Relaxed crystal structures

CsYMnS3 (Cmcm), relaxed in r2SCAN+rVV10:
{"group": "Cmcm", "cell": {"a": 4.026, "b": 15.24, "c": 10.642}, "sites": [["Cs", "4c", 0, 0.2628, 0.25], ["Y", "4a", 0, 0, 0], ["Mn", "4c", 0, 0.5411, 0.25], ["S", "4c", 0, 0.9521, 0.25], ["S", "8f", 0, 0.3836, 0.5572]]}

CsYCoS3 (Cmcm), relaxed in r2SCAN+rVV10:
{"group": "Cmcm", "cell": {"a": 3.954, "b": 15.242, "c": 10.476}, "sites": [["Cs", "4c", 0, 0.2618, 0.25], ["Y", "4a", 0, 0, 0], ["Co", "4c", 0, 0.5359, 0.25], ["S", "4c", 0, 0.9512, 0.25], ["S", "8f", 0, 0.385, 0.5654]]}

CsMgFeS3 (Cmcm), relaxed in r2SCAN+rVV10:
{"group": "Cmcm", "cell": {"a": 3.819, "b": 15.366, "c": 10.097}, "sites": [["Cs", "4c", 0, 0.2615, 0.25], ["Mg", "4a", 0, 0, 0], ["Fe", "4c", 0, 0.5366, 0.25], ["S", "4c", 0, 0.9528, 0.25], ["S", "8f", 0, 0.39, 0.5609]]}

CsMgFeS3 (Ama2), relaxed in r2SCAN+rVV10:
{"group": "Ama2", "cell": {"a": 5.712, "b": 11.623, "c": 9.79}, "sites": [["Cs", "4b", 0.25, 0.6695, 0], ["Fe", "4a", 0, 0, 0.1483], ["Mg", "4a", 0, 0, 0.8319], ["S", "4b", 0.25, 0.1059, 0.0123], ["S", "4b", 0.25, 0.8976, 0.2697], ["S", "4b", 0.25, 0.8728, 0.7208]]}

CsMgFeS3 (C2/m), relaxed in r2SCAN+rVV10:
{"group": "C2/m", "cell": {"a": 11.32, "b": 9.793, "c": 5.88, "beta": 86.79}, "sites": [["Cs", "4i", 0.6629, 0, 0.2408], ["Fe", "4g", 0, 0.1493, 0], ["Mg", "4h", 0, 0.1603, 0.5], ["S", "4i", 0.1076, 0, 0.2202], ["S", "8j", 0.8848, 0.2738, 0.2348]]}

CsCoFeSe3 (Ama2), relaxed in r2SCAN+rVV10:
{"group": "Ama2", "cell": {"a": 5.733, "b": 11.715, "c": 9.714}, "sites": [["Cs", "4b", 0.25, 0.6618, 0], ["Fe", "4a", 0, 0, 0.1339], ["Co", "4a", 0, 0, 0.8598], ["Se", "4b", 0.25, 0.122, -0.0034], ["Se", "4b", 0.25, 0.8882, 0.2678], ["Se", "4b", 0.25, 0.8894, 0.7273]]}

CsCoFeTe3 (Ama2), relaxed in r2SCAN+rVV10:
{"group": "Ama2", "cell": {"a": 6.082, "b": 12.495, "c": 10.214}, "sites": [["Cs", "4b", 0.25, 0.6582, 0], ["Fe", "4a", 0, 0, 0.1299], ["Co", "4a", 0, 0, 0.8674], ["Te", "4b", 0.25, 0.1293, 0.9971], ["Te", "4b", 0.25, 0.884, 0.2703], ["Te", "4b", 0.25, 0.8874, 0.7274]]}

CsMnFeSe3 (Ama2), relaxed in r2SCAN+rVV10:
{"group": "Ama2", "cell": {"a": 5.767, "b": 11.839, "c": 9.959}, "sites": [["Cs", "4b", 0.25, 0.6624, 0], ["Fe", "4a", 0, 0, 0.1396], ["Mn", "4a", 0, 0, 0.8445], ["Se", "4b", 0.25, 0.119, 0.0036], ["Se", "4b", 0.25, 0.8901, 0.2678], ["Se", "4b", 0.25, 0.877, 0.7175]]}

CsMnFeSe3 (C2/m), relaxed in r2SCAN+rVV10:
{"group": "C2/m", "cell": {"a": 11.782, "b": 9.995, "c": 5.785, "beta": 89.42}, "sites": [["Cs", "4i", 0.6636, 0, 0.2545], ["Fe", "4g", 0, 0.1475, 0], ["Mn", "4h", 0, 0.147, 0.5], ["Se", "4i", 0.1198, 0, 0.2329], ["Se", "8j", 0.8858, 0.2764, 0.2423]]}

CsMnFeTe3 (C2/m), relaxed in r2SCAN+rVV10:
{"group": "C2/m", "cell": {"a": 12.629, "b": 10.616, "c": 6.109, "beta": 89.23}, "sites": [["Cs", "4i", 0.6597, 0, 0.2554], ["Fe", "4g", 0, 0.1455, 0], ["Mn", "4h", 0, 0.1444, 0.5], ["Te", "4i", 0.125, 0, 0.2305], ["Te", "8j", 0.8803, 0.2774, 0.2423]]}

CsMnFeTe3 (C2221), relaxed in r2SCAN+rVV10:
{"group": "C222_1", "cell": {"a": 4.186, "b": 16.93, "c": 11.026}, "sites": [["Cs", "4b", 0, 0.2442, 0.25], ["Mn", "4a", 0.4607, 0, 0], ["Fe", "4b", 0, 0.9623, 0.25], ["Te", "4b", 0, 0.5545, 0.25], ["Te", "8c", 0.0127, 0.1148, 0.5525]]}

CsMnFeTe3 (Imm2), relaxed in r2SCAN+rVV10:
{"group": "Imm2", "cell": {"a": 4.301, "b": 16.109, "c": 12.567}, "sites": [["Cs", "2b", 0, 0.5, 0.675], ["Cs", "2b", 0, 0.5, 0.3083], ["Fe", "4d", 0, 0.2397, 0.1532], ["Mn", "4d", 0, 0.2418, 0.8319], ["Te", "4d", 0, 0.141, -0.0035], ["Te", "4d", 0, 0.1574, 0.3291], ["Te", "4d", 0, 0.1621, 0.6474]]}
